Relaxed crystal structures

Pt3Si (C2/m), relaxed in r2SCAN:
{"group": "I2/m", "cell": {"a": 5.625, "b": 7.859, "c": 5.39, "beta": 91.55}, "sites": [["Pt", "4i", 0.2848, 0, 0.1429], ["Pt", "4g", 0, 0.2741, 0], ["Pt", "4h", 0.5, 0.3173, 0], ["Si", "4i", 0.2879, 0, 0.7086]]}

Pt8Si3 (Cmmm), relaxed in r2SCAN:
{"group": "Cmmm", "cell": {"a": 3.98, "b": 21.533, "c": 3.955}, "sites": [["Si", "2a", 0, 0, 0], ["Si", "4j", 0, 0.3634, 0.5], ["Pt", "4i", 0, 0.4334, 0], ["Pt", "4j", 0, 0.0669, 0.5], ["Pt", "4i", 0, 0.3002, 0], ["Pt", "4j", 0, 0.2001, 0.5]]}

Pt5Si2 (I4/m), relaxed in r2SCAN:
{"group": "I4/m", "cell": {"a": 8.87, "c": 5.606}, "sites": [["Si", "8h", 0.3972, 0.7959, 0], ["Pt", "4d", 0, 0.5, 0.25], ["Pt", "16i", 0.1967, 0.9033, 0.2446]]}

Pt5Si2 (I4/mmm), relaxed in r2SCAN:
{"group": "I4/mmm", "cell": {"a": 3.966, "c": 28.164}, "sites": [["Si", "4e", 0, 0, 0.4065], ["Si", "4e", 0, 0, 0.1982], ["Pt", "8g", 0, 0.5, 0.0466], ["Pt", "8g", 0, 0.5, 0.1478], ["Pt", "4d", 0, 0.5, 0.25]]}

Pt8Si3 (Pm-3m), relaxed in r2SCAN:
{"group": "Pm-3m", "cell": {"a": 5.588}, "sites": [["Si", "3c", 0, 0.5, 0.5], ["Pt", "8g", 0.2451, 0.2451, 0.2451]]}

Pt8Si3 (I4/mmm), relaxed in r2SCAN:
{"group": "I4/mmm", "cell": {"a": 5.591, "c": 11.172}, "sites": [["Si", "2b", 0, 0, 0.5], ["Si", "4d", 0, 0.5, 0.25], ["Pt", "16m", 0.2451, 0.2451, 0.1226]]}

Pt5Si2 (R-3m), relaxed in r2SCAN:
{"group": "R-3m", "cell": {"a": 3.961, "c": 24.436}, "sites": [["Pt", "3a", 0, 0, 0], ["Si", "6c", 0, 0, 0.0984], ["Pt", "6c", 0, 0, 0.2002], ["Pt", "6c", 0, 0, 0.3968]]}

Pt5Si2 (Immm), relaxed in r2SCAN:
{"group": "Immm", "cell": {"a": 4.017, "b": 5.605, "c": 19.612}, "sites": [["Si", "4i", 0, 0, 0.1966], ["Si", "4i", 0, 0, 0.4053], ["Pt", "4h", 0, 0.2645, 0.5], ["Pt", "8l", 0, 0.2487, 0.3009], ["Pt", "8l", 0, 0.2465, 0.0963]]}
